Relaxed point defects in Cd7ZnTe8 (F-43m)

Each is one defect in a periodic cell, named by the atoms that it adds and removes. Nearby atoms may have rearranged, and its site needn't be the most stable one. Unless it was free, the lattice is the bulk crystal's, which may come from another functional.

One interstitial Fe atom (Cd28FeTe32Zn4, charge +2, atomic moments summing to 3.7 μB), relaxed in r2SCAN+rVV10:
65
Lattice="0 12.9239 0 -12.9239 0 0 0 0 12.9239" pbc="T T T"
Cd -9.686 3.219 0.012
Cd -6.453 6.456 0.002
Cd -3.211 9.675 0.007
Zn -6.347 0.083 0.109
Zn -0.046 6.362 0.062
Cd -9.712 9.695 0.146
Te -8.022 1.531 1.549
Te -1.529 8.002 1.536
Te -4.912 11.331 1.546
Te -1.63 1.628 1.62
Te -4.848 4.846 1.616
Te -11.345 4.906 1.55
Te -8.064 8.051 1.641
Te -11.354 11.345 1.631
Cd -9.692 0.002 3.226
Cd -6.47 3.228 3.214
Cd -12.911 3.251 3.208
Cd -9.688 6.442 3.245
Cd -3.221 6.474 3.212
Cd -6.444 9.681 3.242
Cd -0.003 9.679 3.219
Cd -3.255 12.917 3.199
Te -4.844 1.621 4.837
Te -1.621 4.843 4.838
Te -11.321 8.066 4.84
Te -8.064 11.319 4.835
Te -11.354 1.57 4.899
Te -8.018 4.897 4.915
Te -4.909 8.005 4.917
Te -1.595 11.335 4.882
Zn -0.304 0.276 6.155
Cd -6.457 0.025 6.436
Zn -6.359 6.352 6.373
Cd -0.02 6.464 6.439
Cd -9.633 9.644 6.369
Cd -9.694 3.252 6.47
Cd -3.247 3.254 6.46
Cd -3.253 9.685 6.47
Te -1.579 1.565 8.03
Te -4.911 4.909 8.039
Te -8.068 1.625 8.066
Te -11.34 4.85 8.061
Te -8.036 8.005 8.066
Te -1.622 8.069 8.07
Te -11.24 11.227 8.138
Te -4.861 11.326 8.058
Cd -3.251 0 9.686
Cd -9.657 0.095 9.725
Cd -6.453 3.233 9.696
Cd -0.002 3.24 9.687
Cd -9.692 6.369 9.692
Cd -3.223 6.456 9.696
Fe -9.683 9.718 9.713
Cd -6.379 9.676 9.673
Cd -0.09 9.659 9.741
Te -11.325 1.623 11.317
Te -8.069 4.829 11.33
Te -4.839 8.062 11.323
Te -1.634 11.325 11.319
Te -4.921 1.54 11.368
Te -1.547 4.907 11.362
Te -11.316 8.037 11.366
Te -8.061 11.288 11.355
Cd -0.03 0.032 12.92
Cd -3.237 3.242 12.905

One interstitial Fe atom (Cd28FeTe32Zn4, charge +4, atomic moments summing to 3.7 μB), relaxed in r2SCAN+rVV10:
65
Lattice="0 12.9239 0 -12.9239 0 0 0 0 12.9239" pbc="T T T"
Zn -6.443 0.006 0.026
Cd -9.701 3.214 0.015
Zn -12.902 6.466 0.027
Cd -3.182 9.732 0.017
Te -8.029 1.525 1.53
Te -11.386 4.884 1.535
Te -1.513 8.04 1.529
Te -4.873 11.399 1.532
Te -1.618 1.628 1.627
Te -11.292 11.302 1.626
Te -4.9 4.921 1.703
Te -7.998 8.018 1.703
Cd -9.679 0.022 3.234
Cd -3.218 0.004 3.233
Cd -6.473 3.065 3.235
Cd -12.897 3.239 3.237
Cd -9.852 6.446 3.238
Fe -6.457 6.462 3.237
Cd -3.044 6.511 3.25
Cd -12.916 9.702 3.232
Cd -6.409 9.875 3.251
Te -11.395 1.521 4.887
Te -4.814 1.609 4.881
Te -1.604 4.818 4.878
Te -7.944 4.973 4.879
Te -4.955 7.963 4.889
Te -11.311 8.106 4.879
Te -8.102 11.317 4.879
Te -1.505 11.415 4.881
Zn -12.906 0.011 6.495
Cd -6.452 0.008 6.46
Cd -9.808 3.112 6.539
Cd -3.205 3.227 6.52
Cd -12.913 6.47 6.458
Cd -9.692 9.713 6.521
Cd -3.067 9.853 6.549
Zn -6.437 6.477 6.634
Te -1.535 1.546 8.024
Te -4.892 4.9 8.038
Te -8.016 8.023 8.036
Te -11.372 11.383 8.026
Te -8.051 1.623 8.077
Te -11.298 4.869 8.076
Te -1.611 8.064 8.079
Te -4.854 11.31 8.079
Cd -3.217 0.033 9.695
Cd -6.437 3.245 9.702
Cd 0 3.237 9.691
Cd -9.675 6.483 9.701
Cd -3.219 6.459 9.698
Cd -12.888 9.703 9.696
Cd -6.46 9.697 9.696
Cd -9.682 12.92 9.693
Te -11.307 1.613 11.303
Te -8.1 4.82 11.309
Te -4.799 8.119 11.304
Te -1.602 11.319 11.3
Te -4.939 1.545 11.382
Te -1.525 4.954 11.376
Te -11.375 7.981 11.382
Te -7.964 11.39 11.375
Cd -3.106 3.139 12.76
Cd -6.442 6.476 12.756
Cd -9.779 9.811 12.762
Cd -12.907 0.013 12.922

One interstitial Fe atom (Cd28FeTe32Zn4, charge +1, atomic moments summing to 2.8 μB), loosely relaxed in r2SCAN+rVV10:
65
Lattice="0 12.9239 0 -12.9239 0 0 0 0 12.9239" pbc="T T T"
Zn -6.435 0.007 0.027
Zn -0.008 6.43 0.014
Te -8.008 1.539 1.543
Te -11.355 4.889 1.532
Te -1.521 8.02 1.523
Te -4.882 11.349 1.519
Te -1.593 1.595 1.595
Te -4.81 4.824 1.592
Te -8.038 8.05 1.55
Te -11.286 11.293 1.607
Cd -9.673 0 3.218
Cd -12.867 3.195 3.197
Cd -6.428 3.174 3.173
Cd -9.63 6.427 3.153
Cd -3.157 6.469 3.156
Cd -12.894 9.667 3.215
Cd -6.437 9.679 3.154
Cd -3.188 12.87 3.188
Te -4.819 1.569 4.819
Te -1.594 4.824 4.813
Te -11.254 8.026 4.803
Te -8.049 11.267 4.81
Te -11.369 1.515 4.902
Te -7.975 4.882 4.915
Te -4.882 7.992 4.88
Te -1.518 11.349 4.882
Fe -5.464 5.456 5.472
Zn -0.026 0.008 6.435
Cd -9.662 3.157 6.434
Cd -3.175 3.175 6.431
Cd -12.87 6.429 6.421
Cd -3.152 9.677 6.435
Cd -9.8 9.797 6.402
Cd -6.431 12.871 6.432
Zn -6.819 6.82 6.817
Te -1.542 1.54 8.007
Te -11.272 4.804 8.042
Te -4.915 4.88 7.981
Te -1.55 8.048 8.038
Te -4.809 11.265 8.047
Te -11.425 11.415 8.011
Te -8.05 1.548 8.051
Te -8.258 8.261 8.26
Cd -3.151 6.427 9.634
Cd -3.217 -0.001 9.67
Cd -12.911 3.218 9.673
Cd -6.436 3.155 9.668
Cd -12.889 9.682 9.687
Cd -9.685 12.894 9.684
Cd -9.784 6.403 9.783
Cd -6.4 9.797 9.802
Te -11.297 1.601 11.297
Te -8.045 4.805 11.275
Te -4.803 8.026 11.256
Te -1.608 11.293 11.287
Te -4.9 1.512 11.37
Te -1.527 4.892 11.358
Te -11.416 7.998 11.416
Te -8.011 11.416 11.424
Cd -9.674 3.216 12.912
Cd -3.195 3.194 12.866
Cd -6.421 6.429 12.872
Cd -9.687 9.682 12.888
Cd -3.215 9.667 12.895
Cd -12.902 12.897 12.902

One interstitial Fe atom (Cd28FeTe32Zn4, charge +3, atomic moments summing to 4.4 μB), relaxed in r2SCAN+rVV10:
65
Lattice="0 12.9239 0 -12.9239 0 0 0 0 12.9239" pbc="T T T"
Cd -9.689 3.226 0.017
Cd -3.232 9.695 0.017
Te -8.024 1.519 1.53
Te -11.356 4.943 1.517
Te -1.515 8.026 1.515
Te -4.94 11.359 1.531
Te -8.077 8.08 1.648
Te -11.299 11.304 1.647
Te -1.678 1.69 1.679
Te -4.769 4.781 1.679
Cd -9.69 0.03 3.241
Cd -12.706 3.236 3.224
Cd -6.657 3.246 3.213
Fe -3.232 3.227 3.233
Cd -9.688 6.442 3.234
Cd -3.222 6.678 3.223
Cd -6.427 9.691 3.241
Cd -0.017 9.695 3.232
Cd -3.213 12.728 3.214
Te -4.771 1.689 4.77
Te -1.678 4.782 4.77
Te -11.308 8.076 4.83
Te -8.076 11.306 4.826
Te -11.38 1.512 4.946
Te -8.024 4.927 4.94
Te -4.946 8.001 4.948
Te -1.531 11.358 4.94
Cd -9.691 3.217 6.429
Cd -3.239 9.69 6.43
Zn -6.489 6.465 6.49
Cd -9.686 9.696 6.485
Cd -6.546 12.835 6.548
Zn -12.915 12.894 6.489
Cd -12.823 6.557 6.566
Cd -3.215 3.245 6.655
Te -1.531 1.518 8.024
Te -4.94 4.926 8.025
Te -8.014 8.013 8.014
Te -11.371 11.369 8.015
Te -8.077 1.632 8.077
Te -11.301 4.812 8.079
Te -1.644 8.08 8.078
Te -4.825 11.306 8.077
Cd -3.239 0.029 9.692
Cd -6.43 3.218 9.692
Cd -0.018 3.225 9.689
Cd -3.233 6.442 9.688
Cd -9.685 6.49 9.687
Cd -12.892 9.694 9.689
Cd -6.485 9.697 9.687
Cd -9.687 12.897 9.687
Te -11.307 1.628 11.307
Te -8.077 4.813 11.303
Te -4.83 8.076 11.307
Te -1.644 11.305 11.303
Te -4.946 1.511 11.38
Te -1.517 4.943 11.357
Te -11.368 8.012 11.37
Te -8.015 11.369 11.371
Cd -3.224 3.235 12.706
Cd -6.565 6.559 12.825
Cd -12.822 12.817 12.826
Zn -12.898 6.483 12.898
Cd -9.686 9.694 12.893
Zn -6.489 12.894 12.915
